Relaxed structures: PtCl3I

Biaxial strain was applied to PtCl3I in the (001) plane. Positive strain is tensile. Indices refer to the conventional cell of the ordered crystal (C2/m). The atoms and the rest of the lattice relaxed, so that the only stress is the imposed one.

PtCl3I (C2/m), relaxed in r2SCAN+D3(BJ):
{"group": "C2/m", "cell": {"a": 11.525, "b": 7.489, "c": 7.831, "beta": 131.92}, "sites": [["Cl", "4i", 0.1875, 0, 0.1853], ["Cl", "8j", 0.0004, 0.2462, 0.2979], ["I", "4i", 0.2055, 0.5, 0.2006], ["Pt", "4g", 0, 0.2411, 0]]}

PtCl3I (C2/m), -2.4% biaxial strain in the (001) plane, relaxed in rVV10:
{"group": "C2/m", "cell": {"a": 10.868, "b": 7.467, "c": 7.98, "beta": 129.58}, "sites": [["Cl", "4i", 0.1993, 0, 0.184], ["Cl", "8j", 0.0073, 0.2488, 0.3037], ["I", "4i", 0.2193, 0.5, 0.1843], ["Pt", "4g", 0, 0.2416, 0]]}

PtCl3I (C2/m), -2.4% biaxial strain in the (001) plane, relaxed in r2SCAN+D3(BJ):
{"group": "C2/m", "cell": {"a": 11.192, "b": 7.31, "c": 7.868, "beta": 129.74}, "sites": [["Cl", "4i", 0.1904, 0, 0.1797], ["Cl", "8j", 0.002, 0.2472, 0.2982], ["I", "4i", 0.2089, 0.5, 0.1866], ["Pt", "4g", 0, 0.2412, 0]]}

PtCl3I (C2/m), -1.2% biaxial strain in the (001) plane, relaxed in rVV10:
{"group": "C2/m", "cell": {"a": 11.001, "b": 7.558, "c": 7.961, "beta": 130.27}, "sites": [["Cl", "4i", 0.1972, 0, 0.1843], ["Cl", "8j", 0.0058, 0.248, 0.3031], ["I", "4i", 0.2169, 0.5, 0.1856], ["Pt", "4g", 0, 0.2415, 0]]}

PtCl3I (C2/m), -1.2% biaxial strain in the (001) plane, relaxed in r2SCAN+D3(BJ):
{"group": "C2/m", "cell": {"a": 11.329, "b": 7.399, "c": 7.852, "beta": 130.62}, "sites": [["Cl", "4i", 0.1888, 0, 0.1812], ["Cl", "8j", 0.0015, 0.2466, 0.2982], ["I", "4i", 0.207, 0.5, 0.1909], ["Pt", "4g", 0, 0.2411, 0]]}

PtCl3I (C2/m), +1.2% biaxial strain in the (001) plane, relaxed in rVV10:
{"group": "C2/m", "cell": {"a": 11.268, "b": 7.742, "c": 7.905, "beta": 131.8}, "sites": [["Cl", "4i", 0.1937, 0, 0.1871], ["Cl", "8j", 0.0031, 0.247, 0.3027], ["I", "4i", 0.2126, 0.5, 0.1936], ["Pt", "4g", 0, 0.2413, 0]]}

PtCl3I (C2/m), +2.4% biaxial strain in the (001) plane, relaxed in rVV10:
{"group": "C2/m", "cell": {"a": 11.4, "b": 7.834, "c": 7.868, "beta": 132.91}, "sites": [["Cl", "4i", 0.1931, 0, 0.1912], ["Cl", "8j", 0.0011, 0.2471, 0.3019], ["I", "4i", 0.2117, 0.5, 0.2053], ["Pt", "4g", 0, 0.2412, 0]]}

PtCl3I (C2/m), +2.4% biaxial strain in the (001) plane, relaxed in r2SCAN+D3(BJ) (doubtful: this method may have relaxed the cell to another structure than the given one):
{"group": "C2/m", "cell": {"a": 11.272, "b": 7.669, "c": 7.84, "beta": 131.7}, "sites": [["Cl", "4i", 0.1877, 0, 0.1823], ["Cl", "8j", 0.0011, 0.2454, 0.2981], ["I", "4i", 0.2054, 0.5, 0.1926], ["Pt", "4g", 0, 0.241, 0]]}

PtCl3I (C2/m), +2.4% biaxial strain in the (001) plane, other dimensions held, relaxed in rVV10:
{"group": "C2/m", "cell": {"a": 11.402, "b": 7.834, "c": 8.019, "beta": 131.68}, "sites": [["Cl", "4i", 0.1897, 0, 0.1824], ["Cl", "8j", 0.0016, 0.2452, 0.2977], ["I", "4i", 0.2089, 0.5, 0.1889], ["Pt", "4g", 0, 0.2411, 0]]}
